Relaxed structures from a DFT study of S on Ta's site at the coherent twin boundary on (112) in Ta (Im-3m)

They can include metastable forms and reference structures, such as a clean host or a free molecule. Learned potentials proposed many of the starting structures, and made any amorphous part.

A guest at one site (STa155), relaxed in r2SCAN with the slip held:
156
Lattice="0 -9.348 0 8.5867 4.674 0 0 0 35.1495" pbc="T T T"
Ta 0.507 -7.011 0.663
Ta 3.37 -7.011 0.668
Ta 0.509 -2.337 0.656
Ta 3.366 -2.337 0.662
Ta 6.226 -2.337 0.666
Ta 6.233 2.337 0.665
Ta 2.413 -4.675 2.015
Ta 5.275 -4.68 2.02
Ta 8.139 -4.677 2.009
Ta 2.413 0.001 2.015
Ta 5.275 0.006 2.02
Ta 8.139 0.003 2.009
Ta 7.158 -2.337 3.346
Ta 1.431 -7.011 3.356
Ta 1.447 -2.337 3.366
Ta 4.306 -2.337 3.376
Ta 4.303 2.337 3.366
Ta 7.166 2.337 3.362
Ta 0.469 -4.661 4.714
Ta 3.337 -4.673 4.73
Ta 6.189 -4.677 4.713
Ta 0.469 -0.013 4.714
Ta 3.337 -0.001 4.73
Ta 6.189 0.003 4.713
Ta 2.366 -7.011 6.03
Ta 8.063 -2.337 6.022
Ta 2.39 -2.337 6.067
Ta 5.243 -2.337 6.09
Ta 5.204 2.337 6.083
Ta 8.096 2.337 6.071
Ta 1.393 -4.664 7.373
Ta 4.236 -4.695 7.414
Ta 7.089 -4.744 7.366
Ta 1.393 -0.01 7.373
Ta 4.236 0.021 7.414
Ta 7.089 0.07 7.366
S 0.679 -7.011 8.263
Ta 3.258 -7.011 8.827
Ta 0.55 -2.337 8.772
Ta 3.469 -2.337 8.788
Ta 6.455 -2.337 8.777
Ta 6.22 2.337 8.806
Ta 2.048 -4.663 10.136
Ta 4.888 -4.667 10.129
Ta 7.716 -4.71 10.123
Ta 2.048 -0.011 10.136
Ta 4.888 -0.007 10.129
Ta 7.716 0.036 10.123
Ta 0.161 -7.011 11.342
Ta 0.027 -2.337 11.528
Ta 2.897 -2.337 11.53
Ta 5.819 -2.337 11.474
Ta 2.986 -7.011 11.595
Ta 5.777 2.337 11.556
Ta 0.987 -4.709 12.807
Ta 6.725 -4.653 12.817
Ta 3.857 -4.64 12.843
Ta 0.987 0.035 12.807
Ta 3.857 -0.034 12.843
Ta 6.725 -0.021 12.817
Ta 1.937 -7.011 14.202
Ta 1.94 -2.337 14.176
Ta 4.822 -2.337 14.175
Ta 7.693 -2.337 14.156
Ta 4.798 2.337 14.2
Ta 7.667 2.337 14.175
Ta 0.03 -4.679 15.517
Ta 2.892 -4.668 15.533
Ta 5.759 -4.664 15.522
Ta 0.03 0.005 15.517
Ta 2.892 -0.006 15.533
Ta 5.759 -0.01 15.522
Ta 0.971 -7.011 16.871
Ta 3.836 -7.011 16.886
Ta 0.968 -2.337 16.868
Ta 3.83 -2.337 16.883
Ta 6.695 -2.337 16.873
Ta 6.694 2.337 16.861
Ta 1.914 -4.672 18.227
Ta 4.777 -4.671 18.232
Ta 7.636 -4.674 18.226
Ta 1.914 -0.002 18.227
Ta 4.777 -0.003 18.232
Ta 7.636 0 18.226
Ta 2.859 -7.011 19.577
Ta 2.857 -2.337 19.581
Ta 5.721 -2.337 19.577
Ta 8.583 -2.337 19.575
Ta 5.719 2.337 19.574
Ta 8.581 2.337 19.573
Ta 0.944 -4.673 20.925
Ta 3.806 -4.674 20.93
Ta 6.669 -4.674 20.925
Ta 0.944 -0.001 20.925
Ta 3.806 0 20.93
Ta 6.669 0 20.925
Ta 1.903 -7.011 22.275
Ta 1.903 -2.337 22.279
Ta 4.766 -2.337 22.28
Ta 7.628 -2.337 22.276
Ta 4.765 2.337 22.279
Ta 7.626 2.337 22.276
Ta 0.006 -4.673 23.631
Ta 2.869 -4.675 23.632
Ta 5.731 -4.675 23.633
Ta 0.006 -0.001 23.631
Ta 2.869 0.001 23.632
Ta 5.731 0.001 23.633
Ta 0.959 -7.011 24.938
Ta 3.821 -7.011 24.939
Ta 0.961 -2.337 24.938
Ta 3.823 -2.337 24.939
Ta 6.684 -2.337 24.939
Ta 6.685 2.337 24.939
Ta 1.826 -4.675 26.344
Ta 4.688 -4.675 26.346
Ta 7.55 -4.674 26.345
Ta 1.826 0.001 26.344
Ta 4.688 0.001 26.346
Ta 7.55 0 26.345
Ta 0.416 -7.011 27.694
Ta 3.28 -7.011 27.694
Ta 0.42 -2.337 27.693
Ta 3.283 -2.337 27.696
Ta 6.143 -2.337 27.696
Ta 6.142 2.337 27.696
Ta 2.432 -4.673 29.094
Ta 5.295 -4.674 29.096
Ta 8.157 -4.675 29.093
Ta 2.432 -0.001 29.094
Ta 5.295 0 29.096
Ta 8.157 0.001 29.093
Ta 1.485 -7.011 30.404
Ta 1.484 -2.337 30.403
Ta 4.348 -2.337 30.406
Ta 7.21 -2.337 30.405
Ta 4.346 2.337 30.404
Ta 7.208 2.337 30.402
Ta 0.52 -4.675 31.758
Ta 3.382 -4.675 31.761
Ta 6.244 -4.674 31.76
Ta 0.52 0.001 31.758
Ta 3.382 0.001 31.761
Ta 6.244 0 31.76
Ta 2.424 -7.011 33.112
Ta 2.423 -2.337 33.11
Ta 5.284 -2.337 33.114
Ta 8.148 -2.337 33.111
Ta 5.285 2.337 33.11
Ta 8.147 2.337 33.106
Ta 1.464 -4.674 34.458
Ta 4.325 -4.674 34.461
Ta 7.188 -4.676 34.458
Ta 1.464 0 34.458
Ta 4.325 0 34.461
Ta 7.188 0.002 34.458

A guest at one site (STa155), relaxed in r2SCAN with the slip held:
156
Lattice="0 -9.348 0 8.5867 4.674 0 0 0 35.1495" pbc="T T T"
Ta 0.476 -7.006 0.649
Ta 0.476 -2.342 0.649
Ta 3.338 -7.011 0.665
Ta 3.338 -2.337 0.665
Ta 6.198 -2.327 0.667
Ta 6.198 2.327 0.667
Ta 2.397 -4.674 2.007
Ta 5.25 -4.674 2.019
Ta 8.098 -4.674 1.977
Ta 2.381 0 2.008
Ta 5.254 0 2.022
Ta 8.115 0 2.014
Ta 1.432 -6.989 3.35
Ta 1.432 -2.359 3.35
Ta 4.301 -2.333 3.383
Ta 7.149 -2.333 3.36
Ta 4.301 2.333 3.383
Ta 7.149 2.333 3.36
Ta 0.453 0 4.59
Ta 0.498 -4.674 4.722
Ta 3.383 -4.674 4.714
Ta 6.236 -4.674 4.724
Ta 3.32 0 4.693
Ta 6.18 0 4.73
Ta 8.118 -2.296 6.035
Ta 8.118 2.296 6.035
Ta 2.415 -6.988 6.074
Ta 2.415 -2.36 6.074
Ta 5.257 -2.338 6.098
Ta 5.257 2.338 6.098
S 1.527 0 6.832
Ta 1.489 -4.674 7.375
Ta 4.377 -4.674 7.377
Ta 7.397 -4.674 7.43
Ta 4.2 0 7.38
Ta 7.176 0 7.365
Ta 0.683 -7.044 8.748
Ta 0.683 -2.304 8.748
Ta 3.568 -6.928 8.822
Ta 3.568 -2.42 8.822
Ta 6.413 -2.349 8.776
Ta 6.413 2.349 8.776
Ta 2.013 -4.674 10.116
Ta 1.979 0 10.1
Ta 4.882 0 10.068
Ta 7.763 0 10.083
Ta 4.88 -4.674 10.179
Ta 7.676 -4.674 10.232
Ta 0.009 -7.004 11.482
Ta 2.852 -7.045 11.506
Ta 0.009 -2.344 11.482
Ta 2.852 -2.303 11.506
Ta 5.722 -2.326 11.515
Ta 5.722 2.326 11.515
Ta 0.948 -4.674 12.819
Ta 3.802 -4.674 12.849
Ta 0.964 0 12.808
Ta 3.835 0 12.802
Ta 6.687 0 12.825
Ta 6.665 -4.674 12.86
Ta 1.927 -7.013 14.174
Ta 1.927 -2.335 14.174
Ta 4.787 -2.33 14.19
Ta 7.654 -2.329 14.176
Ta 4.787 2.33 14.19
Ta 7.654 2.329 14.176
Ta 0.019 -4.674 15.529
Ta 2.886 -4.674 15.531
Ta 5.749 -4.674 15.534
Ta 0.027 0 15.521
Ta 2.889 0 15.522
Ta 5.747 0 15.535
Ta 0.979 -7.011 16.878
Ta 3.841 -7.014 16.883
Ta 0.979 -2.337 16.878
Ta 3.841 -2.334 16.883
Ta 6.705 -2.336 16.883
Ta 6.705 2.336 16.883
Ta 1.93 -4.674 18.226
Ta 4.795 -4.674 18.231
Ta 7.657 -4.674 18.232
Ta 1.93 0 18.227
Ta 4.793 0 18.235
Ta 7.655 0 18.234
Ta 0.02 -7.011 19.579
Ta 2.882 -7.011 19.578
Ta 0.02 -2.337 19.579
Ta 2.882 -2.337 19.578
Ta 5.745 -2.336 19.582
Ta 5.745 2.336 19.582
Ta 0.974 -4.674 20.929
Ta 3.835 -4.674 20.93
Ta 6.697 -4.674 20.929
Ta 0.972 0 20.929
Ta 3.834 0 20.933
Ta 6.698 0 20.932
Ta 1.932 -7.011 22.279
Ta 1.932 -2.337 22.279
Ta 4.794 -2.337 22.281
Ta 7.656 -2.337 22.281
Ta 4.794 2.337 22.281
Ta 7.656 2.337 22.281
Ta 0.034 -4.674 23.634
Ta 2.896 -4.674 23.634
Ta 5.759 -4.674 23.636
Ta 0.034 0 23.634
Ta 2.896 0 23.634
Ta 5.758 0 23.637
Ta 0.984 -7.011 24.942
Ta 3.847 -7.011 24.944
Ta 0.984 -2.337 24.942
Ta 3.847 -2.337 24.944
Ta 6.708 -2.337 24.945
Ta 6.708 2.337 24.945
Ta 1.835 -4.674 26.345
Ta 4.698 -4.674 26.347
Ta 7.56 -4.674 26.345
Ta 1.835 0 26.344
Ta 4.697 0 26.346
Ta 7.559 0 26.345
Ta 0.393 -7.011 27.691
Ta 3.255 -7.012 27.693
Ta 0.393 -2.337 27.691
Ta 3.255 -2.336 27.693
Ta 6.117 -2.337 27.695
Ta 6.117 2.337 27.695
Ta 2.396 -4.674 29.097
Ta 5.259 -4.674 29.102
Ta 8.121 -4.674 29.1
Ta 2.399 0 29.096
Ta 5.26 0 29.099
Ta 8.122 0 29.096
Ta 1.444 -7.012 30.403
Ta 1.444 -2.336 30.403
Ta 4.307 -2.335 30.408
Ta 7.168 -2.337 30.406
Ta 4.307 2.335 30.408
Ta 7.168 2.337 30.406
Ta 0.478 -4.674 31.755
Ta 3.342 -4.674 31.759
Ta 6.202 -4.674 31.763
Ta 0.478 0 31.758
Ta 3.341 0 31.76
Ta 6.202 0 31.76
Ta 2.383 -7.011 33.107
Ta 2.383 -2.337 33.107
Ta 5.242 -2.336 33.113
Ta 8.107 -2.335 33.105
Ta 5.242 2.336 33.113
Ta 8.107 2.335 33.105
Ta 1.429 -4.674 34.452
Ta 4.286 -4.674 34.463
Ta 7.146 -4.674 34.463
Ta 1.429 0 34.458
Ta 4.288 0 34.471
Ta 7.152 0 34.46

A guest at one site (STa155), relaxed in r2SCAN with the slip held:
156
Lattice="0 -9.348 0 8.5867 4.674 0 0 0 35.1495" pbc="T T T"
Ta 3.329 -7.011 0.641
Ta 6.202 2.337 0.631
Ta 0.48 -7.011 0.667
Ta 0.48 -2.337 0.655
Ta 3.336 -2.337 0.671
Ta 6.195 -2.337 0.669
Ta 2.384 -4.689 2.036
Ta 5.243 -4.672 2.009
Ta 8.102 -4.658 1.972
Ta 2.384 0.015 2.036
Ta 5.243 -0.002 2.009
Ta 8.102 -0.016 1.972
Ta 1.449 -2.337 3.335
Ta 4.342 2.337 3.279
Ta 7.171 2.337 3.329
Ta 1.434 -7.011 3.402
Ta 4.28 -2.337 3.373
Ta 7.163 -2.337 3.369
Ta 0.414 -4.623 4.636
Ta 0.414 -0.051 4.636
Ta 3.311 -4.758 4.733
Ta 6.182 -4.673 4.695
Ta 6.182 -0.001 4.695
Ta 3.311 0.084 4.733
Ta 2.381 -2.337 6.037
Ta 8.156 -2.337 6.024
Ta 5.354 2.337 6.047
Ta 5.24 -2.337 6.051
Ta 8.148 2.337 6.056
S 2.874 -7.011 6.449
Ta 1.471 -4.754 7.29
Ta 7.212 -4.662 7.342
Ta 7.212 -0.012 7.342
Ta 1.471 0.08 7.29
Ta 4.333 -4.692 7.388
Ta 4.333 0.018 7.388
Ta 0.645 -2.337 8.732
Ta 3.473 -2.337 8.738
Ta 0.545 -7.011 8.812
Ta 6.305 -2.337 8.753
Ta 6.383 2.337 8.778
Ta 3.502 -7.011 8.885
Ta 2.019 -4.682 10.088
Ta 4.891 -4.672 10.123
Ta 7.747 -4.677 10.113
Ta 2.019 0.008 10.088
Ta 4.891 -0.002 10.123
Ta 7.747 0.003 10.113
Ta 0.021 -2.337 11.489
Ta 2.872 -2.337 11.497
Ta 5.727 -2.337 11.521
Ta 8.585 -2.337 11.528
Ta 5.739 2.337 11.515
Ta 2.863 -7.011 11.557
Ta 0.967 -4.666 12.816
Ta 3.832 -4.667 12.828
Ta 6.691 -4.675 12.83
Ta 0.967 -0.008 12.816
Ta 3.832 -0.007 12.828
Ta 6.691 0.001 12.83
Ta 1.934 -7.011 14.179
Ta 1.932 -2.337 14.174
Ta 4.789 -2.337 14.182
Ta 7.654 -2.337 14.183
Ta 4.801 2.337 14.181
Ta 7.661 2.337 14.17
Ta 0.025 -4.672 15.525
Ta 2.888 -4.672 15.53
Ta 5.749 -4.673 15.534
Ta 0.025 -0.002 15.525
Ta 2.888 -0.002 15.53
Ta 5.749 -0.001 15.534
Ta 0.98 -7.011 16.875
Ta 3.841 -7.011 16.881
Ta 0.978 -2.337 16.879
Ta 3.841 -2.337 16.881
Ta 6.706 -2.337 16.88
Ta 6.702 2.337 16.88
Ta 1.928 -4.673 18.226
Ta 4.79 -4.674 18.23
Ta 7.652 -4.675 18.227
Ta 1.928 -0.001 18.226
Ta 4.79 0 18.23
Ta 7.652 0.001 18.227
Ta 0.013 -7.011 19.576
Ta 2.874 -7.011 19.578
Ta 0.012 -2.337 19.578
Ta 2.874 -2.337 19.58
Ta 5.738 -2.337 19.58
Ta 5.736 2.337 19.581
Ta 0.966 -4.674 20.927
Ta 3.827 -4.674 20.93
Ta 6.69 -4.674 20.929
Ta 0.966 0 20.927
Ta 3.827 0 20.93
Ta 6.69 0 20.929
Ta 1.923 -7.011 22.277
Ta 1.923 -2.337 22.276
Ta 4.786 -2.337 22.278
Ta 7.649 -2.337 22.276
Ta 4.785 2.337 22.279
Ta 7.647 2.337 22.277
Ta 0.025 -4.674 23.631
Ta 2.887 -4.674 23.632
Ta 5.75 -4.674 23.633
Ta 0.025 0 23.631
Ta 2.887 0 23.632
Ta 5.75 0 23.633
Ta 0.976 -7.011 24.938
Ta 3.839 -7.011 24.941
Ta 0.976 -2.337 24.938
Ta 3.838 -2.337 24.939
Ta 6.7 -2.337 24.939
Ta 6.701 2.337 24.941
Ta 1.83 -4.674 26.342
Ta 4.693 -4.674 26.343
Ta 7.554 -4.673 26.342
Ta 1.83 0 26.342
Ta 4.693 0 26.343
Ta 7.554 -0.001 26.342
Ta 0.4 -7.011 27.69
Ta 3.262 -7.011 27.693
Ta 0.397 -2.337 27.689
Ta 3.259 -2.337 27.69
Ta 6.123 -2.337 27.691
Ta 6.123 2.337 27.69
Ta 2.403 -4.674 29.094
Ta 5.265 -4.674 29.093
Ta 8.128 -4.673 29.093
Ta 2.403 0 29.094
Ta 5.265 0 29.093
Ta 8.128 -0.001 29.093
Ta 1.453 -7.011 30.398
Ta 1.452 -2.337 30.401
Ta 4.312 -2.337 30.402
Ta 7.177 -2.337 30.399
Ta 4.316 2.337 30.403
Ta 7.178 2.337 30.399
Ta 6.21 -4.671 31.748
Ta 6.21 -0.003 31.748
Ta 0.486 -4.676 31.753
Ta 3.349 -4.673 31.758
Ta 0.486 0.002 31.753
Ta 3.349 -0.001 31.758
Ta 2.389 -7.011 33.105
Ta 2.39 -2.337 33.108
Ta 5.246 -2.337 33.107
Ta 8.111 -2.337 33.106
Ta 5.253 2.337 33.097
Ta 8.116 2.337 33.105
Ta 7.158 -4.672 34.442
Ta 7.158 -0.002 34.442
Ta 1.434 -4.677 34.46
Ta 4.296 -4.673 34.459
Ta 1.434 0.003 34.46
Ta 4.296 -0.001 34.459

A guest at one site (STa155), relaxed in r2SCAN with the slip held:
156
Lattice="0 -9.348 0 8.5867 4.674 0 0 0 35.1495" pbc="T T T"
Ta 0.456 -6.97 0.636
Ta 0.456 -2.378 0.636
Ta 3.366 -6.983 0.655
Ta 3.366 -2.365 0.655
Ta 6.215 -2.347 0.672
Ta 6.215 2.347 0.672
S 2.855 0 1.402
Ta 2.401 -4.674 2.014
Ta 5.277 -4.674 2.01
Ta 5.301 0 2.002
Ta 8.142 0 2.025
Ta 8.198 -4.674 2.064
Ta 1.436 -7.073 3.35
Ta 1.436 -2.275 3.35
Ta 4.344 -6.972 3.381
Ta 4.344 -2.375 3.381
Ta 7.197 -2.345 3.361
Ta 7.197 2.345 3.361
Ta 0.486 -4.674 4.697
Ta 3.338 -4.674 4.704
Ta 6.195 -4.674 4.725
Ta 3.297 0 4.667
Ta 6.194 0 4.684
Ta 0.433 0 4.809
Ta 2.373 -7.023 6.033
Ta 2.373 -2.325 6.033
Ta 5.234 -2.33 6.061
Ta 8.094 -2.32 6.066
Ta 5.234 2.33 6.061
Ta 8.094 2.32 6.066
Ta 4.272 0 7.349
Ta 1.425 -4.674 7.358
Ta 4.279 -4.674 7.36
Ta 7.142 -4.674 7.388
Ta 1.438 0 7.387
Ta 7.143 0 7.361
Ta 0.558 -7.006 8.769
Ta 3.422 -7.015 8.759
Ta 0.558 -2.342 8.769
Ta 3.422 -2.333 8.759
Ta 6.283 -2.332 8.77
Ta 6.283 2.332 8.77
Ta 2.007 -4.674 10.119
Ta 4.867 -4.674 10.111
Ta 7.725 -4.674 10.124
Ta 1.998 0 10.113
Ta 4.869 0 10.113
Ta 7.733 0 10.116
Ta 0.005 -7.009 11.523
Ta 2.868 -7.011 11.518
Ta 0.005 -2.339 11.523
Ta 2.868 -2.337 11.518
Ta 5.729 -2.336 11.524
Ta 5.729 2.336 11.524
Ta 0.958 -4.674 12.83
Ta 3.819 -4.674 12.826
Ta 6.681 -4.674 12.831
Ta 0.958 0 12.828
Ta 3.82 0 12.825
Ta 6.682 0 12.828
Ta 1.925 -7.011 14.181
Ta 1.925 -2.337 14.181
Ta 4.787 -2.337 14.181
Ta 7.649 -2.337 14.183
Ta 4.787 2.337 14.181
Ta 7.649 2.337 14.183
Ta 0.023 -4.674 15.533
Ta 2.885 -4.674 15.532
Ta 5.748 -4.674 15.532
Ta 0.024 0 15.533
Ta 2.886 0 15.532
Ta 5.748 0 15.533
Ta 0.979 -7.011 16.882
Ta 3.841 -7.011 16.881
Ta 0.979 -2.337 16.882
Ta 3.841 -2.337 16.881
Ta 6.703 -2.337 16.882
Ta 6.703 2.337 16.882
Ta 1.929 -4.674 18.233
Ta 4.79 -4.674 18.232
Ta 7.653 -4.674 18.233
Ta 1.928 0 18.233
Ta 4.791 0 18.233
Ta 7.653 0 18.233
Ta 0.017 -7.011 19.584
Ta 2.879 -7.011 19.583
Ta 0.017 -2.337 19.584
Ta 2.879 -2.337 19.583
Ta 5.741 -2.337 19.583
Ta 5.741 2.337 19.583
Ta 0.971 -4.674 20.933
Ta 3.834 -4.674 20.932
Ta 6.696 -4.674 20.933
Ta 0.971 0 20.934
Ta 3.833 0 20.933
Ta 6.695 0 20.933
Ta 1.93 -7.011 22.283
Ta 1.93 -2.337 22.283
Ta 4.792 -2.337 22.282
Ta 7.655 -2.337 22.283
Ta 4.792 2.337 22.282
Ta 7.655 2.337 22.283
Ta 0.034 -4.674 23.637
Ta 2.896 -4.674 23.637
Ta 5.757 -4.674 23.636
Ta 0.033 0 23.639
Ta 2.895 0 23.637
Ta 5.758 0 23.636
Ta 0.983 -7.012 24.946
Ta 3.846 -7.011 24.944
Ta 0.983 -2.336 24.946
Ta 3.846 -2.337 24.944
Ta 6.708 -2.337 24.944
Ta 6.708 2.337 24.944
Ta 1.837 -4.674 26.346
Ta 4.699 -4.674 26.347
Ta 1.841 0 26.349
Ta 4.703 0 26.348
Ta 7.564 0 26.347
Ta 7.564 -4.674 26.351
Ta 0.409 -7.012 27.697
Ta 3.27 -7.011 27.695
Ta 0.409 -2.336 27.697
Ta 3.27 -2.337 27.695
Ta 6.133 -2.338 27.692
Ta 6.133 2.338 27.692
Ta 2.415 -4.674 29.096
Ta 5.274 -4.674 29.096
Ta 8.138 -4.674 29.106
Ta 2.414 0 29.102
Ta 5.276 0 29.099
Ta 8.141 0 29.104
Ta 1.461 -7.009 30.41
Ta 1.461 -2.339 30.41
Ta 4.324 -2.339 30.405
Ta 7.186 -2.335 30.408
Ta 4.324 2.339 30.405
Ta 7.186 2.335 30.408
Ta 3.351 0 31.75
Ta 0.49 -4.674 31.767
Ta 3.355 -4.674 31.761
Ta 6.221 -4.674 31.767
Ta 0.491 0 31.762
Ta 6.219 0 31.75
Ta 2.394 -7.008 33.12
Ta 2.394 -2.34 33.12
Ta 5.267 -2.342 33.11
Ta 8.117 -2.344 33.105
Ta 5.267 2.342 33.11
Ta 8.117 2.344 33.105
Ta 1.443 0 34.448
Ta 4.347 0 34.394
Ta 1.447 -4.674 34.471
Ta 4.318 -4.674 34.456
Ta 7.197 -4.674 34.487
Ta 7.162 0 34.46

A guest at one site (STa155), relaxed in r2SCAN with the slip held:
156
Lattice="0 -9.348 0 8.5867 4.674 0 0 0 35.1495" pbc="T T T"
Ta 3.364 -2.337 0.649
S 0.495 -7.011 0.655
Ta 3.322 -7.011 0.65
Ta 0.495 -2.337 0.655
Ta 6.255 -2.337 0.659
Ta 6.214 2.337 0.66
Ta 5.305 -4.671 1.988
Ta 8.147 -4.66 1.98
Ta 2.456 -4.627 2.024
Ta 2.456 -0.047 2.024
Ta 5.305 -0.003 1.988
Ta 8.147 -0.014 1.98
Ta 1.452 -7.011 3.304
Ta 1.461 -2.337 3.348
Ta 4.309 2.337 3.33
Ta 7.185 2.337 3.341
Ta 4.343 -2.337 3.356
Ta 7.171 -2.337 3.384
Ta 0.512 -4.68 4.667
Ta 3.375 -4.676 4.701
Ta 6.232 -4.677 4.687
Ta 0.512 0.006 4.667
Ta 3.375 0.002 4.701
Ta 6.232 0.003 4.687
Ta 2.401 -7.011 6.037
Ta 2.4 -2.337 6.042
Ta 8.135 -2.337 6.044
Ta 5.264 2.337 6.039
Ta 8.128 2.337 6.038
Ta 5.264 -2.337 6.061
Ta 1.447 -4.675 7.348
Ta 7.172 -4.672 7.349
Ta 1.447 0.001 7.348
Ta 7.172 -0.002 7.349
Ta 4.309 -4.674 7.356
Ta 4.309 0 7.356
Ta 0.588 -7.011 8.751
Ta 3.453 -7.011 8.753
Ta 0.589 -2.337 8.756
Ta 3.446 -2.337 8.752
Ta 6.309 -2.337 8.759
Ta 6.317 2.337 8.759
Ta 2.017 -4.674 10.108
Ta 4.879 -4.674 10.108
Ta 7.741 -4.673 10.105
Ta 2.017 0 10.108
Ta 4.879 0 10.108
Ta 7.741 -0.001 10.105
Ta 0.011 -7.011 11.509
Ta 2.874 -7.011 11.511
Ta 0.01 -2.337 11.508
Ta 2.872 -2.337 11.511
Ta 5.735 -2.337 11.513
Ta 5.736 2.337 11.509
Ta 0.961 -4.674 12.819
Ta 3.823 -4.674 12.82
Ta 6.686 -4.674 12.819
Ta 0.961 0 12.819
Ta 3.823 0 12.82
Ta 6.686 0.001 12.819
Ta 1.927 -7.011 14.176
Ta 1.927 -2.337 14.175
Ta 4.789 -2.337 14.176
Ta 7.652 -2.337 14.175
Ta 4.79 2.337 14.175
Ta 7.652 2.337 14.175
Ta 0.023 -4.674 15.527
Ta 2.885 -4.674 15.527
Ta 5.747 -4.674 15.527
Ta 0.023 0 15.527
Ta 2.885 0 15.527
Ta 5.747 0 15.527
Ta 0.977 -7.011 16.877
Ta 3.839 -7.011 16.877
Ta 0.977 -2.337 16.878
Ta 3.839 -2.337 16.878
Ta 6.701 -2.337 16.878
Ta 6.701 2.337 16.877
Ta 1.926 -4.674 18.23
Ta 4.789 -4.674 18.229
Ta 7.651 -4.674 18.229
Ta 1.926 0 18.23
Ta 4.789 0 18.229
Ta 7.651 0 18.229
Ta 0.013 -7.011 19.581
Ta 2.876 -7.011 19.581
Ta 0.014 -2.337 19.581
Ta 2.876 -2.337 19.582
Ta 5.738 -2.337 19.581
Ta 5.738 2.337 19.581
Ta 0.967 -4.674 20.932
Ta 3.83 -4.674 20.932
Ta 6.692 -4.674 20.931
Ta 0.967 0 20.932
Ta 3.83 0 20.932
Ta 6.692 0 20.931
Ta 1.925 -7.011 22.284
Ta 1.925 -2.337 22.284
Ta 4.788 -2.337 22.283
Ta 7.65 -2.337 22.283
Ta 4.789 2.337 22.282
Ta 7.651 2.337 22.283
Ta 0.03 -4.674 23.64
Ta 2.891 -4.673 23.639
Ta 5.755 -4.674 23.639
Ta 0.03 0 23.64
Ta 2.891 -0.001 23.639
Ta 5.755 0 23.639
Ta 3.842 -7.011 24.946
Ta 3.842 -2.337 24.95
Ta 6.704 -2.337 24.948
Ta 6.705 2.337 24.948
Ta 0.979 -7.011 24.95
Ta 0.98 -2.337 24.951
Ta 1.836 -4.675 26.354
Ta 4.699 -4.674 26.35
Ta 7.56 -4.674 26.35
Ta 1.836 0.001 26.354
Ta 4.699 0 26.35
Ta 7.56 0 26.35
Ta 0.403 -7.011 27.707
Ta 3.268 -7.011 27.7
Ta 0.402 -2.337 27.703
Ta 3.26 -2.337 27.7
Ta 6.124 -2.337 27.705
Ta 6.131 2.337 27.707
Ta 2.406 -4.676 29.11
Ta 5.269 -4.674 29.103
Ta 8.131 -4.673 29.11
Ta 2.406 0.002 29.11
Ta 5.269 0 29.103
Ta 8.131 -0.001 29.11
Ta 1.443 -7.011 30.415
Ta 1.45 -2.337 30.421
Ta 4.313 -2.337 30.42
Ta 7.177 -2.337 30.422
Ta 4.314 2.337 30.398
Ta 7.178 2.337 30.417
Ta 0.479 -4.68 31.792
Ta 3.345 -4.671 31.772
Ta 6.202 -4.672 31.758
Ta 0.479 0.006 31.792
Ta 3.345 -0.003 31.772
Ta 6.202 -0.002 31.758
Ta 2.407 -7.011 33.074
Ta 2.393 -2.337 33.118
Ta 5.268 -2.337 33.129
Ta 5.234 2.337 33.102
Ta 8.116 2.337 33.111
Ta 8.126 -2.337 33.155
Ta 7.121 -4.721 34.434
Ta 7.121 0.047 34.434
Ta 1.431 -4.688 34.478
Ta 4.273 -4.677 34.471
Ta 1.431 0.014 34.478
Ta 4.273 0.003 34.471
